Relaxed structures from a DFT study of interstitial H in amorphous InGaZnO4 (cooled at 270 K/ps)

They can include metastable forms and reference structures, such as a clean host or a free molecule. Learned potentials proposed many of the starting structures, and made any amorphous part.

A periodic cell (24 Ga, 24 In, 96 O and 24 Zn atoms), relaxed in r2SCAN:
168
Lattice="13.0094 0 0 0 13.0094 0 0 0 13.0094" pbc="T T T"
Ga 3.761 0.815 0.048
In 0.693 12.066 0.003
O 7.346 2.59 0.107
O 6.831 10.221 0.082
O 8.874 7.926 0.219
Ga 8.209 11.441 0.385
O 3.307 2.564 0.496
O 3.308 5.998 0.59
Zn 3.805 8.11 0.615
O 11.872 3.554 0.67
O 12.802 10.076 0.68
In 5.386 5.623 0.813
O 11.756 12.64 0.919
O 7.466 5.4 1.148
O 8.458 0.066 1.23
Zn 10.646 7.422 1.198
O 5.562 7.601 1.468
In 7.339 8.791 1.524
O 4.231 12.885 1.538
In 10.93 10.766 1.672
O 0.883 6.991 1.928
O 1.396 12.269 1.901
Ga 10.905 4.205 2.015
O 8.72 10.425 2.048
Zn 0.376 8.893 2.064
In 7.36 3.446 2.164
O 10.117 5.845 2.152
O 3.577 9.236 2.157
O 5.093 4.087 2.255
In 2.988 11.17 2.41
In 3.116 2.933 2.486
Zn 2.594 6.081 2.465
O 11.247 8.759 2.471
O 1.141 2.029 2.551
O 9.511 3.062 2.58
In 12.799 0.351 2.741
Zn 7.989 0.299 3.101
O 6.739 1.818 3.179
Zn 8.588 6.133 3.2
In 5.156 0.485 3.322
Ga 4.802 8.37 3.336
O 2.069 4.451 3.486
O 12.149 4.539 3.5
O 6.532 8.953 3.465
O 1.216 9.871 3.537
O 11.474 11.772 3.47
Zn 0.111 6.336 3.577
O 4.125 6.63 3.655
O 6.576 12.141 3.725
Ga 0.417 3.199 3.753
Zn 7.53 10.547 3.788
Zn 5.457 5.109 3.916
O 11.903 1.856 4.031
O 7.407 4.849 3.96
Ga 10.084 2.146 4.104
O 3.664 1.807 4.219
O 8.941 7.806 4.223
O 3.737 11.996 4.151
Ga 10.712 8.462 4.258
O 9.396 0.497 4.372
O 11.725 6.998 4.723
Zn 2.425 0.349 4.831
Ga 2.108 8.879 4.833
O 0.627 12.85 4.779
O 1.481 7.158 4.949
Ga 10.243 11.873 4.921
O 3.967 9.089 4.973
In 12.932 10.905 5.045
Zn 10.92 5.196 5.143
O 11.147 9.908 5.253
O 8.691 10.942 5.255
Zn 3.18 6.173 5.423
O 1.056 2.65 5.464
O 9.924 3.398 5.47
O 4.643 4.541 5.55
Zn 8.142 4.236 5.72
In 3.12 3.19 5.761
Zn 12.464 1.045 5.86
Ga 8.249 7.388 5.906
In 4.197 11.076 5.969
O 1.425 9.966 6.18
O 9.244 5.873 6.256
O 6.492 6.963 6.251
O 11.304 12.494 6.335
Zn 12.878 7.231 6.45
O 3.06 12.747 6.593
O 2.176 4.907 6.666
O 12.097 5.232 6.749
O 6.098 10.373 6.665
Ga 7.946 10.482 6.827
O 6.936 3.535 7.045
In 0.459 3.804 7.16
O 4.059 6.795 7.158
In 5.199 8.503 7.171
O 8.334 8.701 7.234
In 5.697 5.222 7.285
Zn 10.268 2.89 7.368
O 12.146 2.207 7.505
O 11.32 7.842 7.479
O 2.841 2.281 7.75
O 3.623 9.939 7.674
O 1.158 7.73 7.941
Zn 10.154 12.702 7.882
O 9.281 1.39 7.991
Ga 1.673 9.514 8.011
Ga 2.574 0.473 8.147
In 10.6 6.001 8.058
O 8.702 11.427 8.199
In 2.472 6.223 8.382
In 7.523 2.217 8.521
O 12.983 10.372 8.463
O 9.58 4.218 8.66
O 4.341 4.638 8.932
Zn 11.743 8.926 8.893
O 0.962 0.344 9.146
O 1.317 4.427 9.086
O 6.968 5.833 9.107
In 7.777 7.942 9.101
O 6.589 0.516 9.246
Ga 2.984 3.436 9.165
Zn 12.087 1.579 9.348
O 5.701 8.272 9.345
Zn 3.895 10.775 9.447
O 3.629 12.773 9.441
Ga 12.918 11.819 9.53
O 9.421 6.865 9.641
O 11.279 12.793 9.607
O 2.284 9.755 9.827
Ga 8.432 4.876 9.94
O 11.938 5.902 9.89
In 7.656 11.733 9.917
Ga 5.163 0.128 10.32
O 7.295 3.316 10.318
In 5.245 6.158 10.337
O 3.201 6.699 10.317
O 5.577 11.255 10.425
Ga 0.067 4.624 10.49
O 7.987 9.595 10.48
O 12.129 3.057 10.581
O 2.725 2.695 10.78
O 11.136 8.695 10.752
Zn 1.593 1.132 10.99
Ga 2.605 8.352 10.959
Ga 10.768 6.716 11.054
O 12.754 11.248 11.281
In 6.017 9.293 11.38
O 9.221 5.356 11.604
Ga 6.16 2.915 11.735
Zn 9.492 9.268 11.682
O 8.114 12.621 11.734
O 5.152 1.281 11.759
O 6.528 7.003 11.837
In 11.002 12.568 11.833
O 5.089 4.464 11.926
O 4.073 8.906 11.944
Zn 12.654 9.264 11.907
O 12.901 0.948 11.953
O 1.024 4.949 12.011
O 10.155 1.482 12.09
O 1.208 8.139 12.076
O 2.504 12.863 12.149
Ga 11.773 2.419 12.318
In 2.921 4.226 12.284
Ga 8.09 6.31 12.664
O 11.618 6.863 12.685
O 9.944 10.88 12.672
Ga 8.479 1.179 12.778
Zn 0.533 6.548 12.999

A periodic cell (24 Ga, 1 H, 24 In, 96 O and 24 Zn atoms, charge -1), relaxed in r2SCAN:
169
Lattice="13.0094 0 0 0 13.0094 0 0 0 13.0094" pbc="T T T"
Ga 3.775 0.716 0.041
Zn 0.648 6.523 0.019
O 8.972 7.917 0.048
In 0.683 12 0.008
O 7.296 2.464 0.133
O 6.835 10.124 0.113
Ga 8.216 11.354 0.391
O 3.311 2.441 0.526
O 11.852 3.517 0.648
Zn 4.06 8.69 0.581
O 3.105 5.64 0.694
O 12.79 10.032 0.748
O 7.212 5.15 0.779
In 5.19 5.635 0.827
O 11.707 12.573 1.006
Zn 10.617 7.368 1.186
O 8.461 13.002 1.223
O 5.392 7.62 1.44
In 7.378 8.701 1.586
O 4.265 12.809 1.552
In 10.904 10.681 1.723
O 1.383 12.347 1.875
Ga 10.868 4.192 1.968
O 0.868 6.979 1.998
In 7.31 3.484 2.113
O 10.042 5.796 2.12
H 7.763 7.046 2.088
O 8.71 10.396 2.073
Zn 0.383 8.872 2.155
O 3.553 9.339 2.239
O 5.032 4.103 2.318
O 1.105 2.05 2.535
In 3.088 2.981 2.474
O 9.468 3.018 2.471
Zn 2.579 6.097 2.517
O 11.236 8.675 2.531
In 2.917 11.245 2.504
In 12.772 0.34 2.732
Zn 7.906 0.325 3.016
O 6.69 1.842 3.126
Zn 8.566 6.271 3.259
In 5.134 0.497 3.353
Ga 4.763 8.398 3.381
O 12.096 4.459 3.463
O 6.448 9.05 3.468
O 1.235 9.976 3.548
O 2.043 4.445 3.6
Zn 0.113 6.246 3.623
O 11.41 11.629 3.584
O 4.089 6.661 3.706
Ga 0.373 3.171 3.757
Zn 7.517 10.581 3.801
O 7.394 4.869 3.922
O 6.6 12.208 3.901
O 11.832 1.781 4.032
Ga 10.033 2.173 4.01
Zn 5.438 5.13 3.95
O 3.635 1.854 4.213
O 3.738 12.053 4.203
Ga 10.796 8.311 4.316
O 9.26 0.574 4.364
O 9.01 7.848 4.402
O 0.627 12.877 4.74
O 11.695 6.744 4.79
Zn 2.42 0.416 4.883
Ga 2.103 8.992 4.863
Ga 10.133 12.068 4.867
O 1.437 7.29 4.973
O 3.962 9.124 5.025
In 12.908 10.974 5.133
Zn 10.835 5.078 5.185
O 8.885 10.772 5.202
O 9.773 3.345 5.394
O 11.82 9.303 5.434
O 1 2.631 5.457
Zn 3.12 6.27 5.464
O 4.614 4.586 5.596
In 3.027 3.304 5.686
Zn 8.025 4.214 5.696
Zn 12.494 1.028 5.876
Ga 8.267 7.363 6.017
In 4.205 11.126 6.015
O 1.551 10.162 6.211
O 9.168 5.799 6.348
O 6.489 6.98 6.33
Zn 12.793 7.711 6.334
O 11.299 12.398 6.275
O 2.027 4.979 6.644
O 6.139 10.37 6.601
O 3.091 12.823 6.609
Ga 7.978 10.46 6.763
O 11.687 4.607 6.924
O 6.911 3.502 7.087
Zn 10.441 2.984 7.237
O 4.008 6.828 7.181
In 5.179 8.529 7.184
In 0.469 3.68 7.255
In 5.67 5.214 7.336
O 8.388 8.721 7.284
O 12.257 1.99 7.562
O 11.321 7.672 7.589
O 2.674 2.352 7.734
O 3.683 10.01 7.743
O 1.128 7.867 7.933
Zn 10.231 12.643 7.873
Ga 1.706 9.63 8.031
In 10.539 5.885 8.129
O 8.672 11.531 8.069
Ga 2.579 0.515 8.17
O 9.63 1.473 8.224
In 2.373 6.282 8.367
O 12.938 10.368 8.453
In 7.797 2.397 8.621
O 9.396 4.107 8.749
O 4.256 4.669 8.94
Zn 11.84 8.828 8.925
O 1.273 4.475 9.121
O 6.888 5.846 9.135
In 7.753 7.934 9.105
O 1.07 0.175 9.205
Ga 2.928 3.453 9.186
O 6.808 0.655 9.302
Zn 11.44 1.645 9.343
O 5.709 8.344 9.319
O 3.792 12.897 9.37
Zn 3.909 10.896 9.511
Ga 12.915 11.789 9.573
O 9.349 6.804 9.672
O 11.233 12.688 9.66
O 11.842 5.818 9.941
O 2.258 9.9 9.852
In 7.735 11.773 9.862
Ga 8.382 4.959 10.037
Ga 5.31 0.236 10.271
O 3.178 6.832 10.259
O 7.268 3.403 10.418
In 5.175 6.168 10.364
O 8.053 9.653 10.403
O 5.663 11.341 10.391
Ga 13.002 4.556 10.515
O 12.058 2.979 10.587
O 11.158 8.622 10.748
O 2.64 2.626 10.755
Ga 2.591 8.456 10.944
Zn 1.532 1.036 10.967
Ga 10.74 6.679 11.144
In 6.096 9.342 11.301
O 12.723 11.176 11.322
Zn 9.513 9.238 11.632
O 9.251 5.383 11.68
O 8.154 12.534 11.744
O 5.146 1.297 11.761
Ga 6.13 2.966 11.803
O 6.529 7.109 11.754
O 4.097 9.106 11.822
O 4.971 4.467 11.895
In 10.989 12.49 11.882
O 12.885 0.875 12.03
O 0.97 4.897 12.002
Zn 12.61 9.154 12
O 10.137 1.414 12.076
O 1.265 8.164 12.122
O 2.504 12.782 12.137
Ga 11.758 2.347 12.332
In 2.826 4.061 12.312
Ga 8.025 6.344 12.665
O 11.719 6.908 12.716
O 9.959 10.805 12.709
Ga 8.453 1.11 12.768

A periodic cell (24 Ga, 1 H, 24 In, 96 O and 24 Zn atoms, charge -1), relaxed in HSE06:
169
Lattice="13.0094 0 0 0 13.0094 0 0 0 13.0094" pbc="T T T"
Zn 0.636 6.527 0.004
O 8.967 7.913 0.035
In 0.68 12.011 0.026
Ga 3.771 0.734 0.056
O 7.308 2.471 0.12
O 6.842 10.114 0.101
Ga 8.211 11.358 0.383
O 3.292 2.453 0.544
Zn 4.095 8.702 0.576
O 11.83 3.506 0.653
O 3.123 5.644 0.675
O 12.778 10.036 0.743
O 7.206 5.153 0.781
In 5.191 5.629 0.834
O 11.719 12.573 1.022
Zn 10.604 7.358 1.18
O 8.444 13.002 1.213
O 5.399 7.61 1.436
In 7.378 8.712 1.584
O 4.251 12.834 1.572
In 10.902 10.687 1.718
O 1.37 12.31 1.895
Ga 10.867 4.189 1.979
O 0.866 6.979 1.992
H 7.782 7.057 2.045
In 7.314 3.489 2.108
O 10.049 5.793 2.138
O 8.71 10.399 2.057
Zn 0.373 8.873 2.15
O 3.583 9.373 2.224
O 5.019 4.106 2.317
In 3.082 2.979 2.491
O 9.466 3.023 2.488
Zn 2.584 6.097 2.496
O 11.222 8.682 2.521
In 2.93 11.256 2.517
O 1.113 2.027 2.56
In 12.781 0.329 2.749
Zn 7.901 0.347 3.01
O 6.671 1.854 3.101
Zn 8.555 6.278 3.252
In 5.131 0.508 3.36
Ga 4.76 8.406 3.374
O 6.445 9.056 3.45
O 12.098 4.439 3.472
O 1.241 9.96 3.549
O 2.026 4.449 3.572
Zn 0.13 6.224 3.623
O 11.406 11.621 3.585
O 4.091 6.668 3.697
Ga 0.38 3.159 3.765
Zn 7.505 10.593 3.796
O 7.388 4.868 3.914
O 6.593 12.224 3.884
O 11.838 1.769 4.038
Ga 10.043 2.173 4.016
Zn 5.428 5.117 3.952
O 3.635 1.859 4.226
O 3.744 12.057 4.213
O 9.272 0.572 4.342
Ga 10.798 8.301 4.301
O 9.014 7.837 4.412
O 11.707 6.747 4.776
O 0.623 12.86 4.757
Zn 2.421 0.406 4.904
Ga 2.103 8.983 4.868
Ga 10.13 12.066 4.866
O 1.448 7.282 4.971
O 3.956 9.134 5.009
In 12.912 10.954 5.106
Zn 10.844 5.084 5.195
O 8.863 10.793 5.208
O 9.777 3.339 5.399
O 11.808 9.306 5.418
O 1.017 2.638 5.466
Zn 3.125 6.261 5.459
O 4.611 4.577 5.605
In 3.043 3.285 5.72
Zn 8.033 4.218 5.692
Zn 12.481 1.013 5.886
Ga 8.275 7.362 6.027
In 4.214 11.115 6.01
O 1.526 10.139 6.212
O 9.178 5.802 6.347
Zn 12.786 7.717 6.329
O 11.275 12.403 6.28
O 6.502 6.977 6.359
O 6.135 10.358 6.592
O 3.104 12.803 6.623
O 2.043 4.959 6.655
Ga 7.973 10.461 6.769
O 11.692 4.621 6.933
O 6.914 3.513 7.095
Zn 10.432 2.998 7.246
In 0.462 3.694 7.242
O 4.017 6.828 7.174
In 5.185 8.524 7.196
In 5.668 5.215 7.34
O 8.384 8.724 7.288
O 12.252 2.01 7.558
O 11.329 7.667 7.599
O 2.712 2.34 7.743
O 3.685 10.001 7.723
O 1.145 7.851 7.923
Zn 10.211 12.651 7.884
Ga 1.704 9.615 8.029
In 10.541 5.889 8.135
O 8.651 11.534 8.08
Ga 2.599 0.508 8.178
O 9.618 1.485 8.239
In 2.389 6.28 8.358
O 12.949 10.362 8.481
In 7.783 2.393 8.62
O 9.39 4.12 8.741
O 4.253 4.67 8.938
Zn 11.826 8.835 8.93
O 1.267 4.471 9.109
O 6.876 5.85 9.144
In 7.757 7.937 9.106
O 1.084 0.174 9.208
Ga 2.921 3.458 9.184
O 6.799 0.657 9.306
Zn 11.443 1.647 9.342
O 5.73 8.361 9.308
O 3.798 12.891 9.384
Zn 3.919 10.889 9.491
Ga 12.924 11.796 9.577
O 9.345 6.81 9.661
O 11.245 12.689 9.665
O 2.279 9.882 9.836
O 11.827 5.802 9.948
In 7.723 11.773 9.868
Ga 8.373 4.961 10.024
O 3.2 6.838 10.238
Ga 5.312 0.231 10.284
O 7.263 3.401 10.406
In 5.176 6.152 10.37
O 8.048 9.655 10.402
O 5.668 11.338 10.388
Ga 13.004 4.553 10.512
O 12.059 2.978 10.597
O 2.633 2.643 10.757
O 11.153 8.62 10.756
Ga 2.606 8.45 10.938
Zn 1.534 1.039 10.976
Ga 10.732 6.676 11.143
In 6.101 9.339 11.292
O 12.741 11.196 11.331
Zn 9.51 9.249 11.635
O 9.225 5.398 11.663
O 6.515 7.108 11.744
O 8.115 12.536 11.742
O 5.14 1.301 11.768
Ga 6.135 2.966 11.799
O 4.108 9.105 11.814
O 4.974 4.461 11.895
In 11.016 12.495 11.89
O 12.878 0.876 12.039
O 0.982 4.897 11.989
Zn 12.621 9.168 11.99
O 10.137 1.392 12.082
O 1.263 8.159 12.092
O 2.492 12.801 12.17
Ga 11.746 2.345 12.334
In 2.828 4.06 12.32
Ga 8.008 6.352 12.657
O 11.706 6.891 12.712
O 9.958 10.831 12.7
Ga 8.447 1.101 12.761

A periodic cell (24 Ga, 1 H, 24 In, 96 O and 24 Zn atoms, charge +1), relaxed in r2SCAN:
169
Lattice="13.0094 0 0 0 13.0094 0 0 0 13.0094" pbc="T T T"
O 6.818 10.23 0.045
O 7.362 2.597 0.109
O 8.869 7.902 0.273
Ga 8.215 11.425 0.352
O 3.325 2.537 0.474
Zn 3.808 8.076 0.558
O 3.258 6.007 0.652
O 12.861 10.045 0.681
O 11.944 3.418 0.781
In 5.306 5.603 0.968
O 11.733 12.586 0.953
O 8.395 0.043 1.233
O 7.424 5.437 1.211
Zn 10.648 7.347 1.191
O 5.571 7.632 1.383
In 7.333 8.815 1.502
O 4.263 12.841 1.477
In 10.915 10.717 1.663
O 0.801 6.981 1.831
O 1.388 12.237 1.882
Ga 10.912 4.216 1.987
O 8.697 10.445 2.045
Zn 0.399 8.866 2.085
O 3.518 9.174 2.133
In 7.349 3.41 2.153
O 5.096 3.999 2.289
O 10.145 5.84 2.287
In 3.008 11.145 2.319
O 11.233 8.72 2.445
In 3.102 2.881 2.46
O 9.498 3.042 2.487
O 1.14 1.953 2.567
Zn 2.534 6.138 2.577
In 12.787 0.301 2.736
Zn 7.903 0.264 3.087
O 6.694 1.777 3.137
Zn 8.488 6.098 3.126
In 5.121 0.459 3.299
Ga 4.809 8.352 3.296
O 6.507 9.009 3.421
O 2.088 4.374 3.495
O 12.15 4.496 3.508
Zn 0.081 6.287 3.548
O 11.415 11.648 3.529
O 4.281 6.581 3.592
O 1.21 9.896 3.554
Ga 0.407 3.152 3.733
Zn 7.528 10.583 3.773
O 11.868 1.777 4.023
Ga 10.069 2.167 4.019
O 7.399 4.786 3.968
Zn 5.472 5.029 3.958
O 6.531 12.162 3.982
O 3.705 11.977 4.07
O 3.643 1.779 4.213
O 8.886 7.762 4.184
Ga 10.661 8.331 4.171
O 9.3 0.557 4.357
O 1.735 7.046 4.457
Ga 2.136 8.801 4.731
Zn 2.402 0.323 4.79
O 11.748 6.926 4.805
O 0.603 12.779 4.783
O 3.967 9.11 4.932
Ga 10.162 12.031 4.875
In 12.897 10.856 5.003
Zn 10.919 5.15 5.143
O 8.843 10.798 5.184
O 9.843 3.383 5.378
Zn 3.223 6.149 5.397
O 11.389 9.505 5.375
O 1.007 2.614 5.45
O 4.601 4.535 5.589
In 3.04 3.216 5.695
Zn 8.115 4.227 5.729
In 4.366 11.126 5.846
Zn 12.489 1.005 5.892
Ga 8.195 7.367 5.881
O 6.45 6.951 6.246
O 1.11 9.365 6.215
O 9.239 5.905 6.276
Zn 12.442 8.085 6.343
O 11.283 12.406 6.296
O 3.029 12.654 6.524
O 2.06 4.95 6.631
O 6.161 10.332 6.613
Ga 8.015 10.44 6.768
O 11.7 4.74 6.92
O 6.951 3.514 7.068
O 3.993 6.827 7.122
In 5.172 8.507 7.149
Zn 10.443 3.073 7.243
In 0.442 3.734 7.197
O 8.385 8.668 7.216
In 5.687 5.193 7.309
O 12.23 2.058 7.546
O 3.608 10.007 7.552
O 2.795 2.282 7.688
Zn 10.182 12.692 7.857
O 11.591 7.814 7.974
Ga 1.804 9.509 8.02
Ga 2.623 0.454 8.074
In 10.524 6.036 8.067
H 12.307 10.091 8.102
O 8.689 11.49 8.097
O 9.629 1.518 8.221
O 0.105 10.585 8.32
In 2.511 6.131 8.4
In 7.778 2.365 8.592
O 1.324 7.801 8.567
O 9.429 4.181 8.689
O 4.27 4.636 8.905
O 1.288 4.382 9.101
O 6.87 5.882 9.08
In 7.751 7.974 9.103
O 1.131 0.256 9.177
Ga 2.971 3.368 9.151
O 6.835 0.62 9.298
Zn 11.4 1.735 9.337
O 5.678 8.376 9.3
O 3.861 12.886 9.262
Zn 3.972 10.903 9.36
Zn 12.655 7.724 9.605
Ga 12.937 11.946 9.573
O 11.239 12.756 9.636
O 9.325 6.772 9.667
O 2.36 9.956 9.812
In 7.738 11.734 9.89
Ga 8.354 4.973 9.956
O 11.911 5.858 9.991
Ga 5.321 0.227 10.245
O 7.233 3.42 10.345
In 5.229 6.162 10.385
O 3.234 6.687 10.354
O 5.652 11.326 10.38
Ga 0.057 4.523 10.52
O 7.997 9.62 10.461
O 12.011 3.037 10.627
O 2.738 2.685 10.787
Ga 2.548 8.386 10.792
Zn 1.568 1.137 10.945
O 11.084 8.43 10.998
Ga 10.645 6.542 11.222
In 5.95 9.348 11.34
O 12.732 11.231 11.266
O 0.885 7.968 11.495
O 5.193 1.306 11.736
O 9.122 5.342 11.679
O 6.568 7.114 11.74
Zn 9.46 9.211 11.671
O 8.236 12.595 11.724
Ga 6.156 2.958 11.764
In 10.958 12.531 11.845
O 3.959 8.928 11.904
Zn 12.547 9.322 11.941
O 12.908 0.908 11.977
O 5.096 4.516 11.996
O 1.028 4.896 12.011
O 10.161 1.464 12.112
O 2.515 12.857 12.1
In 2.931 4.229 12.293
Ga 11.791 2.367 12.373
Ga 7.988 6.349 12.701
O 9.96 10.814 12.686
Ga 8.48 1.175 12.794
O 11.55 6.439 12.826
Zn 0.481 6.532 12.925
Ga 3.786 0.796 12.996
In 0.705 12.086 12.983

A periodic cell (24 Ga, 1 H, 24 In, 96 O and 24 Zn atoms, charge +1), relaxed in HSE06:
169
Lattice="13.0094 0 0 0 13.0094 0 0 0 13.0094" pbc="T T T"
Ga 3.797 0.81 0.011
O 6.838 10.237 0.027
In 0.711 12.094 0.008
O 7.359 2.582 0.106
O 8.867 7.904 0.247
Ga 8.229 11.431 0.333
O 3.314 2.542 0.5
Zn 3.835 8.093 0.556
O 3.271 5.991 0.655
O 12.806 10.063 0.7
O 11.919 3.436 0.763
In 5.307 5.593 0.965
O 11.752 12.597 0.968
O 8.427 0.043 1.212
O 7.416 5.412 1.182
Zn 10.631 7.329 1.185
O 5.594 7.61 1.367
In 7.328 8.824 1.47
O 4.268 12.876 1.515
In 10.912 10.716 1.652
O 0.804 6.953 1.883
O 1.388 12.19 1.915
Ga 10.906 4.191 2.006
Zn 0.39 8.841 2.041
O 8.71 10.438 2.015
In 7.349 3.407 2.146
O 3.58 9.225 2.113
O 5.087 4.002 2.291
O 10.131 5.814 2.269
In 3.063 11.178 2.324
O 11.204 8.713 2.435
In 3.101 2.878 2.481
O 9.499 3.023 2.504
O 1.144 1.94 2.588
Zn 2.542 6.128 2.585
In 12.797 0.302 2.742
Zn 7.927 0.274 3.063
O 6.706 1.783 3.133
Zn 8.488 6.084 3.133
In 5.143 0.473 3.336
Ga 4.812 8.366 3.296
O 6.516 9.001 3.387
O 2.079 4.363 3.497
O 12.142 4.462 3.524
O 1.233 9.832 3.529
O 11.407 11.653 3.516
Zn 0.082 6.259 3.578
O 4.273 6.6 3.591
Ga 0.415 3.136 3.756
Zn 7.539 10.57 3.758
O 7.38 4.773 3.949
O 6.56 12.16 3.909
O 11.877 1.754 4.042
Ga 10.076 2.136 4.025
Zn 5.451 5.029 3.959
O 3.726 11.984 4.098
O 3.651 1.788 4.229
O 8.873 7.737 4.205
Ga 10.641 8.314 4.153
O 9.323 0.522 4.355
O 1.721 7.025 4.517
Zn 2.407 0.32 4.813
O 11.716 6.91 4.782
Ga 2.131 8.773 4.753
O 0.607 12.749 4.783
O 3.95 9.116 4.925
In 12.923 10.816 4.863
Ga 10.172 11.995 4.896
Zn 10.9 5.131 5.146
O 8.828 10.789 5.198
O 11.4 9.521 5.309
O 9.816 3.345 5.378
Zn 3.221 6.143 5.422
O 1.029 2.605 5.469
O 4.589 4.544 5.606
In 3.048 3.212 5.727
Zn 8.079 4.18 5.707
Zn 12.484 0.957 5.905
Ga 8.17 7.342 5.893
In 4.314 11.099 5.878
O 1.087 9.377 6.216
O 9.187 5.857 6.258
O 6.423 6.93 6.274
Zn 12.419 8.101 6.299
O 11.271 12.369 6.335
O 6.124 10.326 6.607
O 3.029 12.657 6.553
O 2.054 4.932 6.665
Ga 7.98 10.434 6.769
O 11.678 4.688 6.911
O 6.927 3.499 7.082
O 3.941 6.861 7.144
Zn 10.434 3.023 7.223
In 0.431 3.724 7.199
In 5.172 8.496 7.177
O 8.328 8.657 7.212
In 5.676 5.181 7.331
O 12.232 2.042 7.546
O 3.581 9.978 7.568
O 2.846 2.286 7.71
H 12.457 10.615 7.701
O 11.405 7.736 7.804
Zn 10.159 12.685 7.889
In 10.455 5.949 8.041
Ga 1.776 9.491 8.039
Ga 2.646 0.468 8.102
O 8.653 11.486 8.097
O 9.613 1.514 8.244
In 2.451 6.175 8.406
O 0.133 10.608 8.377
In 7.761 2.359 8.599
O 1.183 7.806 8.575
O 9.398 4.16 8.7
O 4.266 4.667 8.913
O 1.28 4.387 9.097
O 6.868 5.874 9.094
In 7.767 7.962 9.108
O 1.151 0.304 9.205
Ga 2.968 3.403 9.155
O 6.821 0.62 9.298
Zn 11.404 1.74 9.348
O 5.714 8.381 9.29
O 3.859 12.862 9.29
Zn 12.415 7.836 9.405
Zn 3.958 10.883 9.377
Ga 12.973 11.988 9.61
O 9.334 6.769 9.672
O 11.263 12.76 9.655
O 2.35 9.917 9.823
In 7.73 11.735 9.891
Ga 8.34 4.963 9.976
O 11.918 5.882 9.959
Ga 5.324 0.213 10.259
O 3.24 6.74 10.306
O 7.232 3.406 10.354
In 5.218 6.176 10.38
O 8.033 9.616 10.448
O 5.664 11.314 10.372
Ga 0.055 4.553 10.514
O 12.013 3.061 10.629
O 2.748 2.715 10.79
Ga 2.589 8.406 10.866
O 11.171 8.451 10.929
Zn 1.587 1.161 10.981
Ga 10.668 6.535 11.201
In 6.004 9.344 11.325
O 12.782 11.252 11.287
Zn 9.53 9.23 11.63
O 5.184 1.304 11.742
O 9.134 5.348 11.675
O 6.584 7.102 11.711
O 8.193 12.6 11.716
Ga 6.149 2.958 11.77
O 1.104 8.069 11.852
O 4.051 8.932 11.898
Zn 12.644 9.311 11.932
In 11.006 12.543 11.863
O 12.907 0.922 11.991
O 5.088 4.513 11.995
O 1.042 4.899 11.999
O 10.167 1.449 12.102
O 2.51 12.876 12.15
In 2.93 4.22 12.316
Ga 11.782 2.38 12.364
Ga 7.99 6.347 12.691
O 9.975 10.841 12.656
Ga 8.482 1.169 12.776
O 11.574 6.506 12.794
Zn 0.52 6.521 12.96
